Relaxed surfaces of MgHf3N4 (Pm-3m)

Miller indices refer to the conventional cell with roughly a = 4.5 Å. A slab's termination, or an adsorbate's site, needn't be the most stable one. Unless it was free, the lattice is the bulk crystal's, which may come from another functional.

A (610) slab (42 Hf, 14 Mg and 56 N atoms), relaxed in r2SCAN with the first 40 atoms held:
112
Lattice="4.486 0 0 0 27.2872 0 0 0 24.9562" pbc="T T F"
Mg 0 5.162 10.819
N 2.243 5.162 10.819
N 0 18.806 10.819
Hf 2.243 18.806 10.819
N 0 2.95 11.187
Hf 2.243 2.95 11.187
Hf 0 16.594 11.187
N 2.243 16.594 11.187
Mg 0 0.737 11.556
N 2.243 0.737 11.556
N 0 14.381 11.556
Hf 2.243 14.381 11.556
Hf 0 12.169 11.925
N 2.243 12.169 11.925
N 0 25.812 11.925
Hf 2.243 25.812 11.925
N 0 9.956 12.294
Hf 2.243 9.956 12.294
Mg 0 23.6 12.294
N 2.243 23.6 12.294
Hf 0 7.744 12.662
N 2.243 7.744 12.662
N 0 21.387 12.662
Hf 2.243 21.387 12.662
N 0 5.531 13.031
Hf 2.243 5.531 13.031
Mg 0 19.175 13.031
N 2.243 19.175 13.031
Hf 0 3.319 13.4
N 2.243 3.319 13.4
N 0 16.962 13.4
Hf 2.243 16.962 13.4
N 0 1.106 13.769
Hf 2.243 1.106 13.769
Mg 0 14.75 13.769
N 2.243 14.75 13.769
N 0 12.537 14.137
Hf 2.243 12.537 14.137
Hf 0 26.181 14.137
N 2.243 26.181 14.137
N 2.243 11.256 7.454
N 0 24.868 7.486
Hf 0 11.174 7.607
Hf 2.243 24.757 7.553
N 0 9.165 7.914
Mg 0 22.751 7.912
N 2.243 22.79 7.904
Hf 2.243 9.142 8.03
N 2.243 6.916 8.13
N 0 20.621 8.258
Hf 2.243 20.587 8.338
Hf 0 6.986 8.36
N 0 4.775 8.615
Mg 0 18.431 8.599
N 2.243 18.423 8.589
Hf 2.243 4.809 8.724
N 2.243 2.58 8.889
N 0 16.249 9.003
Hf 0 2.593 9.107
Hf 2.243 16.284 9.071
N 0 0.42 9.378
Mg 0 14.137 9.365
N 2.243 14.065 9.371
Hf 2.243 0.457 9.468
N 0 11.834 9.624
Hf 2.243 11.912 9.578
N 2.243 25.448 9.58
Hf 0 25.489 9.601
Mg 0 9.577 10.139
N 2.243 9.597 10.082
N 0 23.232 10.126
Hf 2.243 23.21 10.138
Hf 2.243 7.352 10.436
N 2.243 21.006 10.42
N 0 7.359 10.458
Hf 0 21.016 10.468
N 0 23.967 14.447
Hf 2.243 23.995 14.449
Mg 0 10.327 14.465
N 2.243 10.337 14.486
N 0 8.153 14.842
Hf 0 21.795 14.847
Hf 2.243 8.106 14.868
N 2.243 21.778 14.926
N 2.243 5.896 15.28
N 0 19.503 15.323
Mg 0 5.742 15.427
Hf 2.243 19.457 15.427
N 0 3.594 15.549
Hf 0 17.248 15.475
Hf 2.243 3.57 15.603
N 2.243 17.281 15.662
Hf 2.243 15.071 15.85
Mg 0 1.449 15.992
N 2.243 1.453 15.967
N 0 15.094 15.973
Hf 0 12.878 16.235
Hf 2.243 26.543 16.255
N 0 26.554 16.333
N 2.243 12.926 16.446
Hf 2.243 10.695 16.575
N 2.243 24.394 16.649
N 0 10.741 16.712
Mg 0 24.395 16.69
Hf 0 8.516 16.925
Hf 2.243 22.225 17.005
N 0 22.259 17.037
N 2.243 8.5 17.107
Hf 2.243 6.423 17.368
Mg 0 20.21 17.442
N 2.243 20.158 17.404
N 0 6.461 17.524

A (610) slab (42 Hf, 14 Mg and 56 N atoms), relaxed in r2SCAN with the first 44 atoms held:
112
Lattice="4.486 0 0 0 27.2872 0 0 0 25.3249" pbc="T T F"
N 0 5.531 10.819
Hf 2.243 5.531 10.819
Mg 0 19.175 10.819
N 2.243 19.175 10.819
Hf 0 3.319 11.187
N 2.243 3.319 11.187
N 0 16.962 11.187
Hf 2.243 16.962 11.187
N 0 1.106 11.556
Hf 2.243 1.106 11.556
Mg 0 14.75 11.556
N 2.243 14.75 11.556
N 0 12.537 11.925
Hf 2.243 12.537 11.925
Hf 0 26.181 11.925
N 2.243 26.181 11.925
Mg 0 10.325 12.294
N 2.243 10.325 12.294
N 0 23.969 12.294
Hf 2.243 23.969 12.294
N 0 8.112 12.662
Hf 2.243 8.112 12.662
Hf 0 21.756 12.662
N 2.243 21.756 12.662
Mg 0 5.9 13.031
N 2.243 5.9 13.031
N 0 19.544 13.031
Hf 2.243 19.544 13.031
N 0 3.687 13.4
Hf 2.243 3.687 13.4
Hf 0 17.331 13.4
N 2.243 17.331 13.4
Mg 0 1.475 13.769
N 2.243 1.475 13.769
N 0 15.119 13.769
Hf 2.243 15.119 13.769
Hf 0 12.906 14.137
N 2.243 12.906 14.137
N 0 26.55 14.137
Hf 2.243 26.55 14.137
N 0 10.694 14.506
Hf 2.243 10.694 14.506
Mg 0 24.337 14.506
N 2.243 24.337 14.506
N 2.243 25.265 7.456
Hf 0 25.183 7.608
Mg 0 9.31 7.873
N 2.243 9.362 7.908
N 0 23.177 7.915
Hf 2.243 23.147 8.033
N 2.243 20.925 8.118
N 0 7.26 8.261
Hf 2.243 7.3 8.294
Hf 0 20.997 8.361
Mg 0 5.119 8.61
N 2.243 5.115 8.648
N 0 18.778 8.62
Hf 2.243 18.826 8.72
N 2.243 16.59 8.888
N 0 2.957 8.979
Hf 2.243 2.979 9.066
Hf 0 16.608 9.104
N 0 14.406 9.349
N 2.243 0.785 9.373
Mg 0 0.855 9.368
Hf 2.243 14.428 9.482
N 0 25.842 9.625
Hf 2.243 25.913 9.587
N 2.243 12.214 9.661
Hf 0 12.262 9.848
Hf 2.243 10.041 9.893
N 0 10.011 9.991
Mg 0 23.586 10.142
N 2.243 23.609 10.085
N 2.243 7.74 10.382
Hf 2.243 21.362 10.433
Hf 0 7.708 10.462
N 0 21.37 10.459
N 0 22.157 14.85
Hf 0 8.48 14.86
N 2.243 8.498 14.904
Hf 2.243 22.107 14.872
N 0 6.27 15.198
Hf 2.243 6.283 15.189
N 2.243 19.903 15.278
Mg 0 19.748 15.427
N 0 17.601 15.544
Hf 2.243 17.577 15.617
Hf 0 4.023 15.732
N 2.243 4.038 15.747
Hf 2.243 1.749 15.862
N 0 1.79 15.945
Mg 0 15.456 15.995
N 2.243 15.459 15.974
Hf 0 26.893 16.235
Hf 2.243 13.248 16.251
N 0 13.265 16.316
N 2.243 26.931 16.453
Hf 2.243 24.708 16.584
Mg 0 11.08 16.724
N 2.243 11.077 16.724
N 0 24.74 16.727
Hf 0 22.514 16.933
Hf 2.243 8.917 16.99
N 0 8.882 17.068
N 2.243 22.497 17.105
N 2.243 6.714 17.421
Mg 0 6.754 17.417
Hf 2.243 20.411 17.374
N 0 20.464 17.529
N 0 4.637 17.845
Hf 2.243 4.747 17.774
